Relaxed structures: P63mc InN(11-20) on F-43m InP(100)

1 cell of InN(11-20) on 2 of InP(100), with [1-100] along [001]; the film is strained by +2.9% and −4.0% in the plane and +1.0% along its normal. The learned potential PET-MAD placed the film on the substrate, for up to three pairs of terminations. DFT then relaxed up to 6 Å on each side of the interface, with the rest of the substrate held and the rest of the film rigid, and the same atoms of each slab alone.

The interface (42 In, 26 N and 16 P atoms), relaxed in r2SCAN+rVV10:
84
Lattice="4.162 4.162 0 -4.162 4.162 0 0 0 60.48" pbc="T T F"
In -0.001 0.005 7.862
P 0.001 2.387 8.069
P 0.001 5.946 8.067
In -2.08 6.242 9.622
In 2.078 6.242 9.623
P -2.088 4.161 11.11
P 2.088 4.16 11.111
In 0 0 12.574
In 0 4.162 12.574
P 0 2.081 14.045
P 0 6.243 14.045
In -2.081 2.081 15.517
In 2.081 2.081 15.517
P -2.081 4.162 16.988
P 2.081 4.162 16.988
In 0 0 18.46
In 0 4.162 18.46
P 0 2.081 19.931
P 0 6.243 19.931
In -2.081 2.081 21.403
In 2.081 2.081 21.403
P -2.081 4.162 22.874
P 2.081 4.162 22.874
In 0 0 24.346
In 0 4.162 24.346
P 0.008 6.243 25.772
P -0.027 2.087 25.858
In 1.989 6.128 27.331
In -2.02 6.226 27.258
P -2.176 4.16 28.695
P 2.333 4.108 28.854
In 0.03 3.502 29.585
N -0.155 2.036 31.135
In -3.046 4.432 31.123
N 0.371 6.617 31.193
In 2.029 5.36 31.274
N 1.881 4.01 32.941
N -1.746 4.605 32.883
In -0.825 6.549 32.915
In -0.101 3.18 32.985
N -0.248 1.915 34.714
In -2.906 4.495 34.708
In 1.947 5.207 34.742
N 0.37 6.699 34.735
In -0.154 3.104 36.506
N 1.808 3.983 36.506
N -1.703 4.636 36.507
In -0.825 6.596 36.507
N -0.273 1.902 38.294
In -2.906 4.515 38.295
In 1.927 5.185 38.294
N 0.378 6.717 38.295
In -0.154 3.104 40.082
N 1.808 3.983 40.082
N -1.703 4.636 40.083
In -0.825 6.596 40.083
N -0.273 1.902 41.87
In -2.906 4.515 41.871
In 1.927 5.185 41.87
N 0.378 6.717 41.871
In -0.154 3.104 43.658
N 1.808 3.983 43.659
N -1.703 4.636 43.659
In -0.825 6.596 43.659
N -0.273 1.902 45.447
In -2.906 4.515 45.447
In 1.927 5.185 45.446
N 0.378 6.717 45.447
In -0.154 3.104 47.235
N 1.808 3.983 47.235
N -1.703 4.636 47.235
In -0.825 6.596 47.235
N -0.27 1.92 49.03
In -2.92 4.512 48.996
In 1.931 5.2 48.994
N 0.361 6.713 49.031
In -0.128 3.131 50.84
N 1.822 3.996 50.807
N -1.717 4.622 50.808
In -0.85 6.571 50.842
In -3.166 4.481 52.379
In 1.961 5.447 52.378
N -0.245 1.942 52.621
N 0.34 6.686 52.623

The strained slab of P63mc InN(11-20) alone (26 In and 26 N atoms), relaxed in r2SCAN+rVV10:
52
Lattice="4.162 4.162 0 -4.162 4.162 0 0 0 34.56" pbc="T T F"
N -0.254 1.949 6.529
N 0.337 6.702 6.529
In -3.152 4.496 6.752
In 1.952 5.438 6.752
In -0.135 3.133 8.311
N 1.817 3.997 8.342
N -1.711 4.631 8.342
In -0.846 6.583 8.311
N -0.269 1.922 10.126
In -2.917 4.517 10.146
In 1.931 5.203 10.146
N 0.364 6.717 10.127
In -0.153 3.109 11.915
N 1.809 3.988 11.915
N -1.702 4.641 11.916
In -0.823 6.6 11.916
N -0.272 1.907 13.703
In -2.904 4.519 13.704
In 1.928 5.19 13.703
N 0.379 6.721 13.704
In -0.153 3.109 15.491
N 1.809 3.988 15.491
N -1.702 4.641 15.492
In -0.823 6.6 15.492
N -0.272 1.907 17.28
In -2.904 4.519 17.28
In 1.928 5.19 17.279
N 0.379 6.721 17.28
In -0.153 3.109 19.067
N 1.809 3.988 19.068
N -1.702 4.641 19.068
In -0.823 6.6 19.068
N -0.272 1.907 20.856
In -2.904 4.519 20.856
In 1.928 5.19 20.855
N 0.379 6.721 20.856
In -0.153 3.109 22.644
N 1.809 3.988 22.644
N -1.702 4.641 22.644
In -0.823 6.6 22.645
N -0.269 1.924 24.439
In -2.919 4.517 24.405
In 1.932 5.205 24.404
N 0.362 6.717 24.44
In -0.127 3.136 26.249
N 1.823 4.001 26.216
N -1.716 4.627 26.217
In -0.848 6.576 26.251
In -3.165 4.486 27.788
In 1.962 5.451 27.787
N -0.243 1.947 28.03
N 0.341 6.691 28.032

The interface (42 In, 26 N and 16 P atoms), relaxed in r2SCAN+rVV10:
84
Lattice="4.162 4.162 0 -4.162 4.162 0 0 0 60.48" pbc="T T F"
P 0.004 6.188 7.198
In -1.606 6.25 9.02
In 1.603 6.253 9.031
P -2.086 4.17 10.432
P 2.081 4.167 10.428
In -0.003 0.025 11.927
In -0.002 4.137 11.923
P 0 2.081 13.391
P 0 6.243 13.391
In -2.081 2.081 14.863
In 2.081 2.081 14.863
P -2.081 4.162 16.334
P 2.081 4.162 16.334
In 0 0 17.806
In 0 4.162 17.806
P 0 2.081 19.277
P 0 6.243 19.277
In -2.081 2.081 20.749
In 2.081 2.081 20.749
P -2.081 4.162 22.221
P 2.081 4.162 22.221
In 0 0 23.692
In 0 4.162 23.692
P 0 2.081 25.163
P 0 6.243 25.163
In 2.11 6.112 26.61
In 2.058 2.221 26.68
P -2.18 4.121 27.854
P 2.231 4.23 28.336
In -0.182 4.439 29.322
In -3.694 4.089 29.874
P 0.183 2.365 30.684
In -1.183 5.836 31.68
N 0.631 7.032 31.701
N 1.28 3.119 31.843
In 2.154 5.436 31.762
N -0.889 1.242 33.633
In -3.422 3.956 33.566
N -1.413 4.789 33.574
In 0.049 3.191 33.666
N 1.273 3.335 35.405
In 2.116 5.315 35.417
In -1.325 5.989 35.373
N 0.623 6.897 35.357
N -0.819 1.279 37.173
In 0.06 3.239 37.174
In -3.431 3.91 37.173
N -1.469 4.789 37.173
N 1.262 3.361 38.962
In 2.141 5.32 38.962
In -1.35 5.991 38.961
N 0.612 6.87 38.961
N -0.819 1.279 40.75
In 0.06 3.239 40.75
In -3.431 3.91 40.749
N -1.469 4.789 40.749
N 1.262 3.361 42.538
In 2.141 5.32 42.538
In -1.35 5.991 42.537
N 0.612 6.87 42.537
N -0.819 1.279 44.326
In 0.06 3.239 44.326
In -3.431 3.91 44.325
N -1.469 4.789 44.325
N 1.262 3.361 46.114
In 2.141 5.32 46.114
In -1.35 5.991 46.113
N 0.612 6.87 46.113
N -0.819 1.279 47.902
In 0.06 3.239 47.902
In -3.431 3.91 47.901
N -1.469 4.789 47.902
N 1.246 3.356 49.698
In 2.127 5.318 49.663
In -1.346 6.006 49.661
N 0.615 6.887 49.697
N -0.832 1.266 51.474
In 0.035 3.215 51.509
In -3.405 3.937 51.507
N -1.455 4.802 51.473
In 1.881 5.287 53.046
In -1.316 6.252 53.045
N 1.225 3.33 53.29
N 0.64 6.91 53.288
